Relaxed point defects in SnGe2As4 (I-4)

Each is one defect in a periodic cell, named by the atoms that it adds and removes. Nearby atoms may have rearranged, and its site needn't be the most stable one. Unless it was free, the lattice is the bulk crystal's, which may come from another functional.

One Ge vacancy (As36Ge17Sn9), relaxed in r2SCAN+rVV10:
62
Lattice="0 0 10.9812 8.409 8.409 -5.4906 -8.409 8.409 5.4906" pbc="T T T"
As 6.813 7.095 -3.907
As 4.317 7.288 -1.577
Ge 2.747 2.849 -0.063
Sn 5.58 5.58 -0.022
Ge 2.775 8.381 -0.016
Sn 0 11.212 -0.001
As 0.963 1.965 1.427
As -0.963 3.641 1.427
As 3.958 9.837 1.548
As 3.941 4.257 1.58
As 1.596 6.92 1.584
As -1.63 9.878 1.602
As 1.63 12.546 1.602
Ge 5.516 8.314 2.674
Ge -0.013 8.387 2.747
Ge 0.013 14.037 2.747
As -4.118 4.399 3.906
As -1.453 6.744 3.91
As 4.092 6.727 3.913
As -4.133 10.003 3.948
As 1.449 10.027 3.887
As -1.449 12.397 3.887
As 4.133 12.421 3.948
As -0.838 1.84 4.063
As 0.838 3.766 4.063
Sn 8.375 8.434 5.422
Ge -5.578 5.578 5.505
Ge 5.634 5.634 5.475
Sn -2.777 8.382 5.512
Sn 2.829 8.435 5.468
Ge 0 11.212 5.49
Ge 0.047 0.057 5.553
Sn -2.779 2.837 5.558
Ge -0.047 5.549 5.553
As 1.209 7.079 7.032
As -1.209 15.345 7.032
As -4.485 7.121 7.067
As -1.185 9.763 7.093
As 4.468 9.758 7.07
As 1.185 12.661 7.093
As 1.298 1.358 7.2
As -1.298 4.248 7.2
Ge 2.893 5.701 8.165
Ge -2.825 11.225 8.233
Ge 2.825 11.199 8.233
Ge -2.899 5.696 8.306
As -1.446 1.506 9.271
As 1.446 4.1 9.271
As -6.956 7.271 9.4
As -1.375 7.254 9.432
As -4.291 9.616 9.396
As 1.334 9.582 9.378
As -1.334 12.842 9.378
As 1.375 15.17 9.432
Ge -2.747 2.757 10.918
Sn 0.034 5.581 10.913
Sn -5.632 5.633 11.002
Ge -2.831 8.437 10.996
Sn -5.63 11.178 11.049
As -3.958 12.587 12.53
As -3.924 6.894 12.557
Ge -5.51 8.319 13.797
